Relaxed structures: amorphous Sb18Ge7Se50Te25

A learned potential made each cell by melting and quenching, and DFT then relaxed it at 0 K.

A cell of the glass, with its volume free (7 Ge, 18 Sb, 50 Se and 25 Te atoms), relaxed in r2SCAN+rVV10:
100
Lattice="14.7101 0 0 0 14.7101 0 0 0 14.7101" pbc="T T T"
Se 13.093 11.767 0.528
Te 7.18 14.397 0.529
Te 10.386 1.452 0.67
Ge 11.83 9.779 0.711
Se 2.228 4.127 0.762
Se 8.333 6.731 0.844
Te 1.17 1.842 1.3
Se 6.737 12.05 1.313
Se 11.694 3.465 1.437
Se 4.938 6.565 1.595
Se 9.696 10.465 1.618
Sb 4.639 4.004 1.884
Sb 0.305 10.625 1.992
Se 13.011 8.277 2.051
Se 3.659 10.091 2.109
Te 4.212 12.539 2.078
Se 1.204 13.23 2.256
Te 8.509 1.081 2.729
Sb 13.69 2.661 2.99
Te 11.033 12.639 3.089
Se 14.188 5.217 3.195
Sb 9.509 8.371 3.226
Se 7.143 9.258 3.748
Te 2.079 7.278 3.915
Se 12.655 14.494 3.971
Ge 14.63 13.147 4.295
Se 8.448 5.674 4.537
Se 14.166 10.863 4.469
Se 10.26 2.058 4.73
Te 3.622 9.435 4.807
Te 7.042 13.572 4.752
Sb 6.514 2.983 4.989
Te 4.547 0.898 5.101
Te 9.505 12.315 5.347
Te 3.883 5.304 5.439
Sb 6.546 7.345 5.392
Se 10.617 9.408 5.4
Ge 14.674 4.992 5.532
Te 1.855 3.146 5.629
Te 11.652 7.094 5.824
Se 0.551 7.262 6.027
Se 0.948 13.967 6.288
Te 8.56 1.66 6.502
Se 12.653 4.1 6.51
Te 14.138 1.36 6.574
Se 3.841 12.362 6.752
Se 5.893 4.346 7.11
Sb 9.316 5.716 7.055
Ge 6.058 13.141 7.156
Se 12.453 12.417 7.264
Se 8.06 7.889 7.516
Se 4.03 8.418 7.486
Se 0.624 10.034 8.03
Sb 4.193 1.754 8.095
Se 6.932 11.137 8.113
Ge 4.605 10.593 8.187
Te 12.735 7.906 8.308
Se 6.211 0.197 8.742
Sb 10.662 11.134 8.715
Se 1.729 4.623 8.832
Sb 14.209 12.152 9.149
Se 2.334 0.328 9.292
Te 12.294 4.099 9.261
Se 9.645 13.498 9.292
Sb 0.453 2.106 9.506
Se 11.095 6.4 9.622
Sb 4.718 5.279 9.863
Sb 1.938 9.074 10.056
Te 9.626 2.23 10.392
Se 3.745 10.949 10.36
Se 5.143 2.825 10.643
Sb 6.537 8.519 10.611
Se 12.441 10.881 10.603
Se 13.331 0.345 10.652
Se 7.08 5.981 10.851
Se 9.025 9.143 10.944
Ge 1.329 5.106 11.105
Se 14.37 6.713 11.448
Ge 8.743 13.384 11.483
Se 6.773 12.157 11.917
Se 8.116 0.944 11.973
Se 3.371 6.015 12.032
Se 0.499 10.283 11.982
Se 0.838 2.989 12.092
Te 11.547 3.235 12.135
Se 9.822 5.09 12.613
Te 1.906 13.507 12.58
Sb 3.711 2.998 12.985
Se 10.25 12.439 13.03
Te 14.074 14.535 13.005
Se 5.739 8.842 13.133
Sb 8.42 10.505 13.187
Se 11.189 8.718 13.372
Te 2.207 10.46 13.84
Sb 6.245 6.371 13.945
Te 3.81 0.273 13.952
Te 14.37 7.276 14.079
Se 5.977 3.23 14.481
Sb 10.729 6.435 14.637
Se 2.008 7.885 14.616

A cell of the glass, with its volume free (7 Ge, 18 Sb, 50 Se and 25 Te atoms), relaxed in r2SCAN+rVV10:
100
Lattice="14.7146 0 0 0 14.7146 0 0 0 14.7146" pbc="T T T"
Ge 12.152 1.931 0.026
Se 12.237 6.209 0.051
Se 11.57 14.361 0.286
Sb 10.301 7.924 0.496
Se 8.272 6.366 1.23
Se 3.432 11.194 1.244
Se 13.769 7.282 1.459
Te 0.573 1.337 1.638
Se 5.373 1.731 1.752
Te 4.534 13.646 1.763
Se 13.266 2.821 1.924
Sb 4.573 4.663 1.926
Se 8.509 10.741 1.939
Te 12.601 10.73 1.973
Te 14.368 13.402 2.057
Se 2.022 4.5 2.36
Se 4.727 7.305 2.487
Te 10.391 12.213 3.115
Se 10.466 3.554 3.328
Ge 8.448 7.253 3.422
Sb 2.391 7.833 3.465
Te 7.92 3.554 3.694
Te 7.2 9.534 3.749
Te 8.222 14.492 3.701
Se 10.766 7.665 3.781
Te 12.319 14.512 4.098
Te 5.859 13.079 4.153
Se 13.585 5.362 4.351
Te 13.979 9.879 4.409
Se 3.491 10.044 4.417
Se 2.397 0.753 4.509
Sb 2.286 3.362 4.771
Se 4.855 3.591 4.834
Te 1.377 11.447 5.024
Sb 11.123 5.399 5.112
Se 7.736 5.698 5.079
Te 13.613 3.052 5.657
Se 2.288 6.688 5.84
Se 13.529 13.278 5.986
Sb 4.402 0.914 6.171
Te 9.469 14.456 6.286
Se 10.971 10.762 6.413
Se 6.942 11.273 6.778
Sb 8.781 9.387 6.889
Se 3.397 13.331 7.206
Se 5.648 7.623 7.323
Se 7.065 3.281 7.43
Sb 3.016 8.596 7.534
Sb 4.693 4.549 7.646
Sb 0.29 4.561 7.648
Te 13.961 0.486 7.65
Se 3.081 2.433 7.94
Se 0.172 9.462 7.864
Se 12.941 6.201 8.041
Te 7.521 0.356 8.121
Se 10.464 3.145 8.287
Sb 11.761 10.077 8.762
Te 11.571 14.642 8.999
Te 7.217 12.304 9.093
Ge 8.415 4.075 9.228
Se 8.724 6.425 9.22
Ge 4.598 12.897 9.167
Ge 12.165 4.418 9.409
Sb 1.022 11.852 9.413
Ge 6.379 6.968 9.462
Se 9.259 9.706 9.463
Se 14.144 3.113 9.666
Se 2.451 7.171 9.664
Se 12.344 12.389 9.945
Sb 0.062 8.166 10.115
Se 3.464 11.065 10.098
Se 5.238 5.084 10.275
Se 4.965 0.096 10.533
Se 0.889 14.266 10.863
Se 6.156 8.789 10.954
Se 2.633 2.954 11.161
Se 7.93 3.216 11.388
Ge 2.854 0.621 11.525
Se 11.445 5.067 11.518
Se 0.312 10.441 11.478
Sb 10.445 2.646 11.852
Te 8.838 13.91 12.172
Te 9.27 11.177 12.644
Se 0.811 5.754 12.741
Se 9.4 7.867 12.749
Se 13.642 1.834 12.907
Sb 13.2 13.848 12.955
Sb 6.841 7.428 13.076
Sb 1.968 3.517 13.612
Te 11.801 10.888 13.623
Te 4.214 10.589 13.679
Se 3.236 0.458 13.885
Sb 5.678 1.472 13.938
Se 4.31 4.643 13.962
Te 2.375 7.275 14.074
Se 0.453 12.837 14.35
Te 6.984 13.649 14.323
Se 10.128 3.136 14.375
Se 6.419 9.582 14.482
Te 0.292 8.999 14.713

A cell of the glass, with its volume free (7 Ge, 18 Sb, 50 Se and 25 Te atoms), relaxed in r2SCAN+rVV10:
100
Lattice="14.6488 0 0 0 14.6488 0 0 0 14.6488" pbc="T T T"
Te 8.148 6.825 0.315
Sb 13.005 3.572 0.739
Se 0.087 5.494 0.966
Sb 2.317 2.614 1.165
Se 10.66 1.411 1.345
Se 8.087 9.189 1.386
Te 12.99 10.64 1.432
Te 9.187 14.033 1.746
Te 10.493 5.586 1.832
Te 14.637 12.863 1.775
Se 6.149 12.038 1.918
Se 2.895 0.2 2.128
Se 4.761 3.307 2.09
Sb 5.633 9.493 2.164
Te 0.916 8.124 2.867
Te 11.088 8.133 3.017
Se 0.836 3.14 3.249
Ge 4.592 1.362 3.4
Te 3.314 6.526 3.434
Te 10.435 11.047 3.546
Te 13.113 14.332 3.541
Te 9.157 3.876 3.627
Se 6.796 0.614 3.734
Se 2.301 10.127 3.722
Sb 6.519 12.661 4.385
Sb 0.951 0.925 4.597
Se 3.968 12.818 4.737
Te 5.597 5.175 4.818
Se 6.016 9.515 4.788
Te 11.944 2.958 5.004
Sb 13.484 8.41 5.001
Se 13.319 5.811 5.116
Se 0.392 11.557 5.116
Te 8.381 5.968 5.295
Se 10.55 0.907 5.621
Se 3.766 1.835 5.64
Sb 3.614 8.674 5.67
Te 10.79 11.832 6.115
Se 14.095 2.14 6.362
Te 2.072 4.957 6.486
Te 13.343 13.025 6.548
Te 8.844 8.951 6.635
Ge 3.971 14.247 6.627
Te 11.34 5.747 6.824
Se 0.772 8.13 6.925
Ge 1.031 10.47 7.196
Te 4.558 5.999 7.299
Se 11.316 8.284 7.374
Se 3.321 10.644 7.608
Te 7.134 12.069 7.611
Se 6.061 14.331 7.828
Ge 10.26 1.448 7.937
Se 8.265 2.675 8.018
Se 2.132 13.79 7.962
Te 6.999 8.389 8.624
Se 14.037 11.447 8.619
Sb 1.645 1.843 8.667
Se 1.113 4.656 8.731
Se 10.419 13.965 9.017
Se 11.89 2.718 9.063
Se 4.181 2.286 9.16
Se 6.577 10.643 9.759
Se 3.428 7.238 10.145
Se 10.471 10.421 10.08
Se 6.874 5.105 10.155
Sb 12.482 0.38 10.301
Te 10.236 6.34 10.405
Se 12.689 7.09 10.401
Sb 8.603 3.214 10.601
Se 1.452 10.426 10.993
Se 4.101 13.281 10.98
Se 1.128 1.176 11.084
Se 6.925 1.219 11.092
Sb 12.602 9.68 11.365
Sb 3.802 1.227 11.502
Sb 9.158 8.736 11.581
Se 0.743 4.744 11.908
Ge 2.728 6.011 12.031
Sb 3.653 9.356 11.989
Se 13.116 12.69 12.195
Se 11.02 1.024 12.394
Te 8.824 13.177 12.418
Ge 6.281 5.27 12.46
Se 4.154 4.287 12.873
Sb 1.003 12.104 12.914
Se 6.985 11.465 13.021
Se 6.233 7.529 13.116
Ge 4.996 12.777 13.101
Se 11.996 4.622 13.213
Sb 13.853 6.429 13.153
Se 11.098 8.892 13.349
Sb 7.646 1.034 13.599
Se 7.902 4.05 13.651
Se 2.481 7.718 13.672
Se 14.46 1.688 14.195
Sb 12.503 14.486 14.246
Se 0.128 9.988 14.301
Se 3.615 11.229 14.254
Se 5.385 0.085 14.438
Te 10.303 12.155 14.638

A cell of the glass, with its volume free (7 Ge, 18 Sb, 50 Se and 25 Te atoms), relaxed in r2SCAN+rVV10:
100
Lattice="14.8462 0 0 0 14.8462 0 0 0 14.8462" pbc="T T T"
Se 14.192 8.605 0.013
Se 7.568 4.778 0.078
Te 3.618 4.501 0.17
Te 7.441 12.288 0.24
Se 9.846 1.807 0.604
Te 6.242 8.217 0.787
Te 3.167 8.661 0.769
Se 3.457 11.241 0.755
Se 14.163 11.938 0.793
Se 9.007 8.287 0.94
Ge 13.293 4.262 1.311
Se 11.556 5.861 1.294
Sb 7.489 2.619 1.53
Se 0.369 5.524 1.799
Sb 14.27 14.212 2.137
Sb 13.373 7.635 2.326
Se 11.711 13.828 2.336
Te 2.545 3.034 2.375
Te 3.305 14.076 2.368
Se 11.68 10.155 2.623
Se 13.063 2.625 3.027
Sb 10.52 2.13 3.154
Se 7.787 10.642 3.171
Se 4.323 1.437 3.303
Se 6.119 7.665 3.266
Se 5.571 5.309 3.4
Te 9.539 4.822 3.476
Sb 9.782 8.974 3.996
Se 4.124 12.407 4.138
Te 0.942 9.352 4.164
Sb 12.188 12.209 4.416
Se 14.711 12.867 4.362
Te 1.663 6.773 4.917
Te 7.259 4.237 5.026
Se 8.386 14.009 4.973
Ge 8.054 11.683 5.23
Se 12.172 7.701 5.486
Se 11.77 0.229 5.766
Sb 4.265 7.2 5.907
Te 13.749 9.592 6.074
Sb 4.9 14.028 6.068
Se 2.286 3.768 6.187
Se 9.751 10.419 6.262
Se 6.026 11.27 6.516
Se 13.374 4.135 6.605
Se 2.486 14.538 6.808
Se 8.751 2.128 7.112
Se 4.148 4.854 7.143
Se 9.868 5.737 7.054
Sb 9.665 14.573 7.234
Sb 13.52 0.827 7.604
Sb 12.219 6.044 8.039
Te 5.77 1.907 8.056
Te 0.575 3.988 8.106
Se 4.164 8.674 8.139
Se 14.128 13.157 8.218
Te 7.03 11.649 8.85
Te 3.181 1.149 8.861
Te 6.111 7.157 8.926
Te 1.152 10.43 8.902
Sb 9.187 4.13 9.021
Te 5.663 14.079 9.224
Se 9.7 8.414 9.385
Se 11.803 0.839 9.611
Te 1.683 7.825 9.626
Te 11.754 9.827 9.633
Se 10.558 12.101 9.694
Ge 12.513 13.443 9.902
Se 11.547 4.221 9.972
Te 4.388 5.544 10.416
Se 14.254 7.338 11.015
Sb 2.578 11.786 10.995
Se 0.321 1.309 11.098
Se 1.513 4.624 11.467
Se 8.179 5.687 11.52
Te 8.318 2.11 11.579
Se 4.525 10.207 11.567
Ge 9.254 7.79 11.682
Se 3.971 1.572 11.846
Se 13.332 12.779 12.01
Se 9.287 14.644 12.143
Se 7.662 9.337 12.504
Te 7.212 13.182 12.503
Sb 2.977 8.312 12.655
Se 0.996 10.535 12.66
Se 4.944 6.486 12.761
Sb 12.55 9.548 12.797
Ge 14.588 14.649 12.757
Se 11.21 7.334 12.868
Sb 1.853 2.588 12.996
Sb 5.585 3.183 13.201
Te 0.308 6.346 13.244
Sb 9.546 4.084 13.359
Te 13.393 3.245 13.725
Se 10.86 11.272 13.758
Se 1.872 14.074 13.772
Se 12.927 0.754 14.233
Ge 8.886 10.193 14.386
Ge 1.39 11.899 14.583
Se 6.085 1.184 14.734

A cell of the glass, with its volume free (7 Ge, 18 Sb, 50 Se and 25 Te atoms), relaxed in r2SCAN+rVV10:
100
Lattice="14.7727 0 0 0 14.7727 0 0 0 14.7727" pbc="T T T"
Se 2.588 7.625 0.016
Se 14.289 9.539 0.106
Se 5.75 5.587 0.604
Se 12.703 3.094 0.686
Se 11.698 7.029 0.724
Se 3.649 4.587 0.778
Te 8.296 2.204 1.158
Ge 10.739 9.097 1.344
Sb 11.751 0.744 1.362
Se 14.105 14.414 1.716
Se 1.92 11.389 1.819
Te 8.707 4.855 1.85
Se 5.222 9.325 1.928
Se 7.901 12.061 2.109
Se 5.991 1.896 2.24
Se 0.539 4.85 2.309
Sb 4.323 12.178 2.509
Se 8.913 8.243 2.57
Se 12.226 10.449 2.661
Ge 7.274 9.931 2.93
Se 3.364 14.72 3.018
Te 2.959 5.132 3.268
Te 11 4.577 3.385
Se 11.86 0.937 3.923
Se 1.735 8.243 3.899
Se 5.725 6.249 3.977
Te 10.555 11.824 4.101
Sb 1.17 10.926 4.248
Se 9.518 1.38 4.375
Te 1.288 14.394 4.402
Sb 14.084 4.758 4.582
Sb 4.514 8.753 4.681
Te 6.292 1.874 4.793
Se 13.278 7.256 4.907
Te 5.745 13.99 5.188
Se 6.892 9.923 5.267
Se 3.473 11.204 5.38
Se 10.211 4.916 5.794
Se 1.52 5.041 5.996
Se 12.172 12.106 6.024
Te 6.759 5.624 6.191
Sb 1.278 7.617 6.425
Se 10.078 8.804 6.386
Te 8.226 13.129 6.426
Se 13.829 2.058 6.512
Te 9.451 0.799 6.821
Sb 11.663 6.839 6.925
Te 2.396 14.447 6.962
Se 3.852 7.775 7.15
Te 14.431 14.525 7.469
Te 4.631 4.416 7.582
Sb 11.049 10.664 7.928
Te 0.612 11.002 7.933
Te 5.542 1.853 8.178
Te 13.242 3.725 8.362
Se 8.524 4.227 8.751
Te 13.4 9.234 8.79
Te 6.37 10.277 8.789
Te 6.936 13.281 9.241
Se 0.634 4.566 9.373
Se 11.868 14.097 9.522
Sb 3.96 9.145 10.025
Te 2.333 11.586 10.01
Sb 6.322 3.933 10.163
Se 6.268 6.977 10.262
Te 8.553 0.765 10.538
Se 2.234 1.383 10.528
Se 8.144 10.306 10.642
Ge 9.614 4.785 10.807
Se 10.251 7.11 10.826
Sb 14.078 13.648 11.075
Te 11.638 3.227 11.327
Ge 8.097 8.014 11.333
Se 1.141 8.413 11.508
Te 10.296 13.517 11.484
Se 5.58 13.068 11.6
Sb 0.804 3.226 11.654
Se 12.693 11.498 11.749
Se 2.87 4.861 11.998
Ge 6.821 0.146 12.434
Se 7.979 4.166 12.389
Se 4.721 9.764 12.468
Sb 3.263 0.322 12.713
Se 13.177 0.634 12.847
Ge 1.508 6.554 12.943
Se 5.4 1.937 13.011
Sb 5.309 7.067 13.151
Sb 12.815 7.93 13.348
Se 1.012 12.951 13.365
Se 14.197 5.666 13.535
Sb 2.116 9.891 13.501
Se 7.743 7.855 13.681
Te 10.651 3.656 13.981
Se 10.489 10.295 14.067
Se 8.241 14.085 14.152
Ge 0.196 0.14 14.339
Sb 12.81 11.665 14.354
Sb 6.985 11.781 14.395
Se 1.895 1.796 14.452
Se 4.606 12.767 14.733

A cell of the glass, with its volume free (7 Ge, 18 Sb, 50 Se and 25 Te atoms), relaxed in r2SCAN+rVV10:
100
Lattice="14.9146 0 0 0 14.9146 0 0 0 14.9146" pbc="T T T"
Te 9.67 7.343 0.004
Te 2.609 3.323 0.684
Se 11.482 2.613 0.875
Te 11.888 9.798 0.898
Ge 3.001 6.027 0.96
Se 2.002 10.462 1.526
Se 5.207 6.18 1.795
Se 4.72 2.473 1.945
Se 6.964 13.053 1.858
Sb 1.469 12.954 1.991
Sb 13.516 3.703 2.1
Se 7.582 9.128 2.109
Se 10.581 11.75 2.138
Se 1.206 6.73 2.303
Sb 12.922 14.621 2.316
Sb 5.564 10.92 2.492
Se 8.262 4.184 2.584
Se 14.799 1.517 2.661
Ge 10.23 2.909 2.887
Te 12.987 8.458 2.988
Se 14.296 12.771 3.548
Te 4.693 4.437 3.569
Sb 1.568 9.206 3.731
Se 9.6 0.772 3.809
Se 3.286 13.175 3.899
Te 10.561 6.843 4.078
Se 11.88 4.03 4.226
Se 4.034 8.45 4.29
Te 8.579 8.846 4.422
Te 7.146 0.959 4.455
Te 10.308 11.152 4.545
Te 8.377 5.123 4.976
Se 6.255 11.432 5.045
Te 1.444 5.166 5.291
Se 2.231 11.657 5.352
Se 13.127 0.522 5.631
Te 14.222 6.708 6.05
Te 13.076 10.152 6.078
Sb 4.353 10.192 6.209
Te 11.249 13.892 6.337
Se 5.106 5.251 6.855
Te 7.147 1.446 7.143
Se 13.195 2.29 7.212
Te 10.869 3.363 7.236
Sb 6.494 7.514 7.233
Te 0.475 8.963 7.289
Sb 7.892 13.646 7.358
Sb 0.826 4.332 7.935
Se 8.408 9.916 8.04
Te 11.975 11.817 8.035
Se 8.56 6.185 8.116
Te 0.778 0.202 8.19
Se 5.785 12.568 8.468
Se 2.581 13.444 8.621
Ge 4.232 5.807 8.967
Te 2.661 2.422 9.164
Se 1.955 6.348 9.152
Ge 9.292 8.11 9.322
Se 10.139 2.486 9.522
Se 11.646 8.03 9.46
Se 5.3 7.833 9.555
Se 9.098 13.513 9.67
Se 13.741 14.484 9.802
Se 14.719 10.755 9.94
Sb 7.51 11.498 10.112
Se 4.833 3.864 10.201
Se 13.609 3.524 10.419
Se 4.818 0.289 10.964
Te 10.697 4.376 11.167
Se 3.945 11.318 11.221
Ge 13.705 1.376 11.403
Sb 1.311 9.158 11.374
Sb 2.746 13.674 11.355
Se 14.519 7.093 11.622
Te 8.1 8.132 11.65
Sb 1.057 3.927 11.828
Sb 12.157 8.894 11.875
Te 7.944 4.704 11.96
Se 11.889 12.337 11.996
Sb 14.542 12.342 12.021
Se 9.712 10.036 12.178
Se 11.673 1.239 12.588
Te 7.909 1.976 12.595
Se 0.81 1.435 12.651
Se 6.932 13.236 12.835
Te 3.978 3.714 12.984
Ge 4.938 11.94 13.317
Sb 5.282 1.101 13.373
Se 11.703 6.776 13.452
Se 0.406 10.307 13.503
Ge 11.718 14.034 13.653
Se 2.691 7.109 13.79
Se 14.849 4.45 14.222
Se 3.373 13.412 14.235
Sb 0.062 7.089 14.307
Se 5.805 10.073 14.418
Se 8.505 5.076 14.483
Sb 8.174 11.91 14.774
Se 13.741 13.793 14.883
Se 9.759 14.237 14.894
